Relaxed structures from a DFT study of C on O's site next to Sn on Hf's site in HfO2 (P21/c); on the O site with 4 Hf at 2.14 to 2.25 Å

They can include metastable forms, forms that only their symmetry keeps from distorting, and reference structures, such as a clean host or a free molecule. Many lattices were held, and may come from another functional. Learned potentials proposed many of the starting structures, and made any amorphous part.

A supercell with the defect (1 C, 47 Hf, 95 O and 1 Sn atoms, charge -2), relaxed in r2SCAN:
144
Lattice="-4.2489 10.3633 -5.2169 4.2489 10.3633 5.2169 11.0918 -5.1816 -5.2374" pbc="T T T"
Sn 7.814 5.295 -8.917
O 6.181 6.496 -7.982
O 6.662 9.019 -7.74
O 6.59 3.795 -7.61
O 8.503 0.909 -7.059
O 8.502 6.024 -7.048
O 3.363 6.068 -7.035
O 8.474 11.22 -7.039
Hf 5.09 10.141 -6.76
Hf 5.083 4.963 -6.747
Hf 7.314 7.539 -6.352
Hf 7.297 2.36 -6.303
Hf 2.193 7.557 -6.314
O 9.032 8.627 -6.054
O 8.949 -1.628 -6.012
O 3.891 3.483 -6.003
O 9.016 3.473 -6.015
O -1.154 8.615 -6.04
O 3.913 8.642 -6.03
O 10.705 -3.686 -5.535
O 10.839 1.285 -5.354
O 5.739 6.448 -5.355
O 5.728 1.259 -5.336
O 0.653 6.422 -5.341
O 10.856 6.439 -5.34
O 0.612 11.611 -5.326
O 5.701 11.619 -5.347
O 10.839 11.588 -5.339
O 6.206 3.928 -5.065
O 1.138 9.103 -5.103
O 6.236 9.107 -5.136
O 8.037 12.062 -4.461
O 8.049 1.713 -4.406
O 2.951 6.894 -4.415
O 8.052 6.888 -4.446
O -2.224 12.104 -4.421
O 2.927 12.088 -4.409
Hf 9.792 -2.392 -4.171
Hf 9.767 7.987 -4.15
Hf 9.8 13.233 -4.161
Hf 4.652 2.806 -4.126
Hf 9.767 2.809 -4.14
Hf -0.437 7.962 -4.145
Hf 4.667 7.992 -4.149
Hf -0.49 13.162 -4.126
Hf 4.653 13.173 -4.142
Hf 6.876 0.207 -3.696
Hf 11.984 0.223 -3.719
Hf 1.767 5.389 -3.699
Hf 6.869 5.4 -3.705
Hf 11.995 5.401 -3.692
Hf 1.753 10.575 -3.695
Hf 6.879 10.593 -3.73
Hf 11.985 10.597 -3.726
Hf 6.872 15.767 -3.707
O 8.585 -0.871 -3.415
O 3.472 4.297 -3.398
O 8.574 4.305 -3.418
O -1.495 9.472 -3.363
O 3.488 9.5 -3.435
O 8.582 9.481 -3.434
O 3.469 14.675 -3.432
O 8.546 14.664 -3.395
O 5.307 1.337 -2.722
O 10.412 1.327 -2.741
O 0.209 6.51 -2.724
O 5.3 6.514 -2.734
O 10.382 6.517 -2.742
O 0.196 11.698 -2.711
O 5.307 11.698 -2.742
O 10.427 11.676 -2.733
O 5.296 16.885 -2.734
O 5.796 -1.335 -2.503
O 5.785 3.85 -2.478
O 10.881 3.847 -2.516
O 0.672 3.853 -2.502
O 0.747 9.025 -2.469
O 5.796 9.023 -2.525
O 10.897 9.027 -2.517
O 0.67 14.209 -2.491
O 5.777 14.213 -2.506
O 2.518 0.877 -1.829
O 7.609 0.865 -1.797
O 2.513 6.049 -1.805
O 7.614 6.055 -1.815
O 12.687 6.07 -1.821
O 2.512 11.236 -1.807
O 7.622 11.247 -1.832
O 2.501 16.407 -1.816
Hf 4.216 -0.22 -1.527
Hf -0.899 4.97 -1.517
Hf 4.224 4.955 -1.504
Hf 9.335 4.967 -1.534
Hf -0.847 10.126 -1.49
Hf 4.232 10.147 -1.544
Hf 9.34 10.157 -1.549
Hf -0.883 15.339 -1.516
Hf 4.196 15.344 -1.537
Hf 1.304 2.362 -1.105
Hf 6.43 2.373 -1.08
Hf 11.561 2.371 -1.098
Hf 1.34 7.549 -1.085
Hf 6.436 7.559 -1.102
Hf 11.548 7.568 -1.099
Hf 1.325 12.739 -1.087
Hf 6.44 12.746 -1.103
Hf 1.268 18.024 -1.04
O 13.209 3.483 -0.853
O 3.038 3.468 -0.794
O 8.146 3.464 -0.816
O 3.059 8.641 -0.818
O 8.153 8.647 -0.827
O 3.046 13.82 -0.813
O 4.872 6.439 -0.116
O 9.971 6.446 -0.129
O 4.878 11.62 -0.147
O 5.348 3.919 0.127
O 10.455 3.932 0.1
O 0.245 3.982 0.102
O 0.254 9.104 0.126
O 5.372 9.111 0.066
O 10.451 9.12 0.103
O 0.251 14.275 0.118
O 5.359 14.282 0.112
C 0.257 19.566 0.105
O 2.074 6.899 0.803
O 7.181 6.908 0.79
O 12.283 6.917 0.796
O 2.079 12.077 0.798
O 7.193 12.078 0.779
O 2.129 17.215 0.788
Hf 3.795 8.001 1.084
Hf 8.9 7.991 1.072
Hf 3.793 13.172 1.081
Hf 5.999 5.416 1.546
Hf 6.009 10.572 1.494
O 2.61 4.317 1.801
O 2.593 9.478 1.791
O 7.741 9.499 1.786
O 2.602 14.651 1.817
O 4.472 11.694 2.434
O 4.409 6.521 2.499
O 4.94 9.027 2.62
Hf 3.387 10.168 3.717
